Relaxed point defects in Nd3ErO6 (R-3)

Each is one defect in a periodic cell, named by the atoms that it adds and removes. Nearby atoms may have rearranged, and its site needn't be the most stable one. Unless it was free, the lattice is the bulk crystal's, which may come from another functional.

One interstitial Er atom (Er17Nd48O96, charge +3), loosely relaxed in r2SCAN:
161
Lattice="9.9421 5.7401 7.7063 -9.9421 5.7401 7.7063 0 -11.4802 7.7063" pbc="T T T"
Er 0 -0.001 0.075
O 0.59 -1.524 1.747
O -1.613 0.25 1.748
O 1.025 1.271 1.748
Er 0.002 0 3.367
O -1.091 -1.433 4.606
O 1.788 -0.228 4.605
O -0.696 1.661 4.605
O 1.035 -4.372 5.257
Nd 2.503 -2.552 5.282
Nd -3.461 -0.892 5.282
O -4.304 1.291 5.259
O 3.271 3.082 5.259
Nd 0.959 3.443 5.282
Nd -0.936 -3.462 6.296
O -3.244 -3.06 6.266
O 4.273 -1.28 6.267
Er 0 0 6.264
Nd 3.468 0.92 6.296
Nd -2.53 2.543 6.296
O -1.027 4.339 6.267
O 0.798 -1.849 6.956
O -2.001 0.234 6.957
O 1.204 1.616 6.957
Er 4.941 -2.888 7.71
Er -4.97 -2.836 7.71
Er 0.031 5.722 7.71
O -1.211 -7.191 8.46
O -0.78 -3.878 8.542
O 3.75 1.263 8.543
O 6.835 2.545 8.46
O -2.967 2.615 8.543
O -5.62 4.644 8.459
O 1.976 -5.982 8.564
O -6.167 1.279 8.564
O 4.193 4.701 8.564
Nd -3.532 -6.565 9.1
O -4.355 -4.415 9.138
O 6.002 -1.565 9.137
Nd 7.453 0.222 9.1
O -1.644 5.978 9.138
Nd -3.918 6.341 9.1
Nd 2.526 -8.258 9.195
O 3.274 -2.646 9.164
Nd 0.951 -2.303 9.246
O -3.928 -1.512 9.165
Nd -2.468 0.327 9.246
Nd -8.413 1.941 9.196
Nd 1.52 1.974 9.246
O 0.656 4.158 9.165
Nd 5.89 6.315 9.195
Er 0.012 -5.65 9.63
Er -4.898 2.814 9.631
Er 4.889 2.835 9.631
Nd -1.048 -8.863 9.978
Nd 8.2 3.522 9.98
Nd -7.15 5.338 9.976
O -3.31 -8.775 10.084
O 4.316 -7.045 10.144
Nd 3.477 -4.832 10.149
Nd -2.539 -3.187 10.139
Nd -5.921 -0.595 10.149
Nd 4.031 -0.606 10.139
O -8.258 -0.217 10.145
O 9.255 1.518 10.083
Nd -1.489 3.792 10.139
Nd 2.447 5.426 10.149
O -5.942 7.254 10.082
O 3.944 7.259 10.144
O -1.06 -1.351 10.172
O 1.701 -0.244 10.171
O -0.638 1.593 10.171
O 0.718 -7.503 10.731
O -1.981 -5.514 10.705
O 5.768 1.04 10.706
O -6.856 3.131 10.731
O 6.14 4.374 10.731
O -3.784 4.472 10.707
O 1.206 -4.148 10.763
O -4.193 1.03 10.763
O 2.99 3.118 10.763
Er -4.971 -8.584 11.559
Er 0.001 0 11.605
Er 9.92 -0.015 11.559
Er -4.947 8.597 11.559
O 3.798 -4.47 12.425
O -6.206 -4.444 12.417
O 6.952 -3.153 12.417
O -3.009 -3.119 12.4
O -5.768 -1.055 12.425
O 4.206 -1.048 12.4
O -1.195 4.165 12.4
O 1.972 5.523 12.426
O -0.745 7.596 12.417
O -3.882 -7.272 12.991
O 6.045 -7.264 12.976
Nd -2.414 -5.406 12.986
Nd 1.535 -3.784 13.044
O -9.311 -1.603 12.976
O 0.654 -1.597 13.004
O -1.708 0.233 13.003
O 8.24 0.272 12.993
Nd -4.044 0.562 13.044
Nd 5.89 0.61 12.986
O 1.056 1.364 13.003
Nd 2.51 3.22 13.045
Nd -3.473 4.794 12.987
O -4.355 6.997 12.991
O 3.268 8.866 12.976
Nd 7.496 -5.416 13.05
Nd -8.437 -3.784 13.051
Nd 0.943 9.198 13.051
Er -4.97 -2.869 13.506
Er 4.97 -2.872 13.505
Er 0.002 5.739 13.506
Nd -5.865 -6.3 13.92
Nd 8.389 -1.931 13.92
Nd -2.523 8.23 13.92
Nd 4.05 -6.334 13.984
O 1.715 -6.017 13.98
O -0.629 -4.169 13.997
Nd -1.508 -1.967 13.985
Nd -7.51 -0.34 13.984
Nd 2.458 -0.323 13.985
O -6.067 1.523 13.98
O 3.927 1.538 13.996
Nd -0.947 2.29 13.986
O -3.295 2.628 13.996
O 4.353 4.492 13.981
Nd 3.461 6.674 13.984
O -8.226 -5.979 14.185
O 9.291 -4.136 14.183
O -1.063 10.114 14.181
O -4.16 -4.703 14.551
O 5.772 -4.715 14.634
O -6.967 -2.641 14.634
O 3.021 -2.617 14.605
O -3.776 -1.307 14.604
O 6.154 -1.255 14.552
O 0.757 3.924 14.606
O -1.991 5.955 14.551
O 1.197 7.354 14.635
O -1.18 -1.589 16.26
O 1.967 -0.229 16.261
O -0.785 1.816 16.261
O 1.084 -4.38 16.823
O -4.335 1.251 16.823
O 3.252 3.128 16.823
Nd 2.527 -2.512 16.872
Nd -3.438 -0.933 16.871
Nd 0.912 3.442 16.872
Er 0.001 -0.001 17.357
Nd -0.888 -3.436 17.834
Nd 3.42 0.948 17.834
Nd -2.531 2.487 17.834
O -3.229 -3.119 17.87
O 4.316 -1.239 17.871
O -1.085 4.354 17.873
O 0.786 -1.812 18.48
O -1.961 0.225 18.479
O 1.176 1.586 18.48

One interstitial O atom (Er16Nd48O97, charge -2), relaxed in r2SCAN:
161
Lattice="9.9421 5.7401 7.7063 -9.9421 5.7401 7.7063 0 -11.4802 7.7063" pbc="T T T"
O 0 0 3.275
O -1.317 -1.743 4.806
O 2.168 -0.267 4.805
O -0.852 2.01 4.806
O 1.081 -4.395 5.269
Nd 2.554 -2.523 5.324
Nd -3.463 -0.951 5.325
O -4.348 1.261 5.27
O 3.265 3.133 5.27
Nd 0.907 3.473 5.325
Er 0 -0.001 5.472
Nd -0.929 -3.484 6.268
O -3.295 -3.17 6.332
O 4.392 -1.269 6.331
Nd 3.481 0.937 6.269
Nd -2.553 2.544 6.269
O -1.098 4.437 6.332
O 0.788 -1.86 6.832
O -2.005 0.246 6.833
O 1.216 1.611 6.833
O -1.182 -7.331 8.506
O 1.965 -5.979 8.522
O -6.16 1.286 8.522
O 6.94 2.642 8.507
O -5.758 4.689 8.507
O 4.194 4.691 8.522
O -0.769 -3.935 8.559
O 3.793 1.301 8.56
O -3.024 2.635 8.56
O 1.091 -10.053 8.818
O -9.253 4.081 8.819
O 8.16 5.971 8.819
Nd 2.518 -8.278 9.107
O -4.317 -4.494 9.137
O 3.278 -2.624 9.116
Nd 0.936 -2.293 9.1
O -3.911 -1.527 9.117
O 6.05 -1.493 9.137
Nd -2.455 0.338 9.099
Nd -8.428 1.958 9.107
Nd 1.519 1.957 9.099
O 0.633 4.15 9.117
O -1.733 5.984 9.136
Nd 5.91 6.319 9.107
Nd -3.407 -6.707 9.168
Nd 7.511 0.403 9.168
Nd -4.105 6.305 9.169
Er -0.003 -5.794 9.634
Er -5.017 2.899 9.634
Er 5.019 2.895 9.634
O 4.338 -7.002 10.123
Nd 3.446 -4.82 10.098
Nd -2.504 -3.224 10.098
O -1.055 -1.352 10.104
Nd -5.899 -0.576 10.097
Nd 4.042 -0.558 10.098
O -8.234 -0.255 10.122
O 1.698 -0.236 10.105
O -0.644 1.588 10.105
Nd -1.539 3.779 10.098
Nd 2.451 5.393 10.099
O 3.894 7.258 10.123
Nd -0.852 -9.414 10.173
O -3.234 -8.901 10.154
O 9.325 1.65 10.155
Nd 8.577 3.969 10.173
Nd -7.727 5.443 10.173
O -6.092 7.25 10.154
O 0.793 -7.634 10.717
O -1.955 -5.508 10.741
O 1.191 -4.173 10.719
O -4.212 1.055 10.721
O 5.746 1.061 10.741
O -7.008 3.129 10.717
O 3.019 3.117 10.721
O -3.793 4.447 10.741
O 6.213 4.504 10.718
Er 4.942 -8.606 11.547
Er -9.924 0.022 11.547
Er 0 -0.001 11.522
Er 4.981 8.582 11.547
O -6.132 -4.434 12.361
O 3.757 -4.448 12.368
O -2.986 -3.103 12.378
O 6.904 -3.094 12.36
O -5.73 -1.031 12.368
O 4.18 -1.034 12.378
O -1.194 4.136 12.378
O 1.972 5.478 12.368
O -0.773 7.526 12.36
O 6.003 -7.257 12.974
O -3.94 -7.241 12.955
Nd -2.469 -5.403 13.009
Nd 7.456 -5.396 12.973
Nd -8.402 -3.761 12.974
Nd 1.503 -3.783 12.984
O -9.285 -1.572 12.973
O 0.636 -1.589 12.957
O -1.694 0.241 12.956
O 8.24 0.207 12.954
Nd -4.028 0.59 12.986
Nd 5.913 0.564 13.01
O 1.057 1.344 12.957
Nd 2.524 3.194 12.984
Nd -3.445 4.839 13.009
O -4.301 7.032 12.955
O 3.281 8.825 12.973
Nd 0.945 9.156 12.974
Er -4.958 -2.863 13.469
Er 4.957 -2.863 13.468
Er 0 5.724 13.469
O -8.24 -5.979 13.824
O 9.296 -4.147 13.823
O -1.059 10.124 13.823
Nd -5.926 -6.325 13.958
Nd 4.018 -6.312 13.957
O 1.685 -5.949 14.008
O -0.651 -4.129 13.994
Nd 8.438 -1.97 13.959
Nd -1.517 -1.944 13.957
Nd -7.475 -0.326 13.957
Nd 2.441 -0.343 13.957
O -5.995 1.514 14.008
O 3.9 1.501 13.994
Nd -0.925 2.283 13.956
O -3.25 2.628 13.994
O 4.309 4.434 14.009
Nd 3.455 6.635 13.958
Nd -2.514 8.291 13.96
O 5.698 -4.677 14.546
O -6.9 -2.598 14.547
O 1.2 7.274 14.546
O -4.21 -4.685 14.589
O 2.983 -2.631 14.568
O -3.77 -1.27 14.568
O 6.16 -1.303 14.589
O 0.785 3.898 14.568
O -1.952 5.986 14.59
Er -0.023 -5.718 15.424
Er 4.962 2.838 15.424
Er -4.94 2.878 15.424
O -1.196 -1.576 16.231
O 1.962 -0.248 16.231
O -0.766 1.822 16.231
Nd 2.51 -2.543 16.847
Nd -3.458 -0.904 16.848
Nd 0.947 3.446 16.848
O 1.039 -4.385 16.852
O -4.316 1.292 16.852
O 3.277 3.09 16.852
Er 0 -0.001 17.342
Nd -0.965 -3.451 17.816
O -3.299 -3.102 17.827
O 4.335 -1.307 17.825
Nd 3.47 0.888 17.816
Nd -2.505 2.559 17.816
O -1.037 4.406 17.826
O 0.771 -1.837 18.412
O -1.976 0.248 18.413
O 1.204 1.585 18.413
Er -0.001 -0.001 22.967
